Relaxed crystal structures

Ti3NbCu2 (P4mm), relaxed in r2SCAN:
{"group": "P4mm", "cell": {"a": 3.192, "c": 9.077}, "sites": [["Cu", "1a", 0, 0, 0.069], ["Ti", "1b", 0.5, 0.5, 0.2206], ["Ti", "1a", 0, 0, 0.4092], ["Nb", "1b", 0.5, 0.5, 0.5909], ["Ti", "1a", 0, 0, 0.774], ["Cu", "1b", 0.5, 0.5, 0.9295]]}

CuS2 (Pa-3), relaxed in PBEsol:
{"group": "Pa-3", "cell": {"a": 5.706}, "sites": [["Cu", "4a", 0, 0, 0], ["S", "8c", 0.3971, 0.3971, 0.3971]]}

Zr3Nb5Cu4 (P4/mmm), relaxed in r2SCAN:
{"group": "P4/mmm", "cell": {"a": 3.319, "c": 18.623}, "sites": [["Zr", "1a", 0, 0, 0], ["Cu", "2h", 0.5, 0.5, 0.0803], ["Cu", "2g", 0, 0, 0.1455], ["Zr", "2h", 0.5, 0.5, 0.2282], ["Nb", "2g", 0, 0, 0.3262], ["Nb", "2h", 0.5, 0.5, 0.4103], ["Nb", "1b", 0, 0, 0.5]]}

ScZr2Nb5Cu4 (P4/mmm), relaxed in r2SCAN:
{"group": "P4/mmm", "cell": {"a": 3.313, "c": 18.575}, "sites": [["Sc", "1a", 0, 0, 0], ["Cu", "2h", 0.5, 0.5, 0.0776], ["Cu", "2g", 0, 0, 0.1441], ["Zr", "2h", 0.5, 0.5, 0.227], ["Nb", "2g", 0, 0, 0.3257], ["Nb", "2h", 0.5, 0.5, 0.4101], ["Nb", "1b", 0, 0, 0.5]]}

ScZrNb4Cu3 (P4/nmm), relaxed in r2SCAN:
{"group": "P4/nmm", "origin": 2, "cell": {"a": 3.304, "c": 27.689}, "sites": [["Cu", "2c", 0.25, 0.25, 0.023], ["Sc", "2c", 0.25, 0.25, 0.9258], ["Cu", "2c", 0.25, 0.25, 0.1265], ["Cu", "2c", 0.25, 0.25, 0.8289], ["Zr", "2c", 0.25, 0.25, 0.2268], ["Nb", "2c", 0.25, 0.25, 0.7068], ["Nb", "2c", 0.25, 0.25, 0.3501], ["Nb", "2c", 0.25, 0.25, 0.5896], ["Nb", "2c", 0.25, 0.25, 0.4706]]}

ScNb5Cu3 (P4/nmm), relaxed in r2SCAN:
{"group": "P4/nmm", "origin": 2, "cell": {"a": 3.284, "c": 27.238}, "sites": [["Cu", "2c", 0.25, 0.25, 0.0231], ["Sc", "2c", 0.25, 0.25, 0.924], ["Cu", "2c", 0.25, 0.25, 0.1294], ["Cu", "2c", 0.25, 0.25, 0.8249], ["Nb", "2c", 0.25, 0.25, 0.2277], ["Nb", "2c", 0.25, 0.25, 0.7137], ["Nb", "2c", 0.25, 0.25, 0.3459], ["Nb", "2c", 0.25, 0.25, 0.5913], ["Nb", "2c", 0.25, 0.25, 0.4696]]}

ScZrNb4Cu3 (P4/nmm), relaxed in r2SCAN:
{"group": "P4/nmm", "origin": 2, "cell": {"a": 3.267, "c": 28.675}, "sites": [["Zr", "2c", 0.25, 0.25, 0.0379], ["Cu", "2c", 0.25, 0.25, 0.9002], ["Sc", "2c", 0.25, 0.25, 0.1534], ["Cu", "2c", 0.25, 0.25, 0.7943], ["Cu", "2c", 0.25, 0.25, 0.248], ["Nb", "2c", 0.25, 0.25, 0.701], ["Nb", "2c", 0.25, 0.25, 0.3546], ["Nb", "2c", 0.25, 0.25, 0.5882], ["Nb", "2c", 0.25, 0.25, 0.4717]]}

ScZrNb4Cu3 (Fmmm), relaxed in r2SCAN:
{"group": "Fmmm", "cell": {"a": 9.222, "b": 9.153, "c": 14.538}, "sites": [["Sc", "8g", 0.1638, 0, 0], ["Zr", "8h", 0, 0.337, 0], ["Nb", "16m", 0, 0.157, 0.1756], ["Nb", "16n", 0.3472, 0, 0.1751], ["Cu", "16j", 0.25, 0.25, 0.0871], ["Cu", "8f", 0.25, 0.25, 0.25]]}
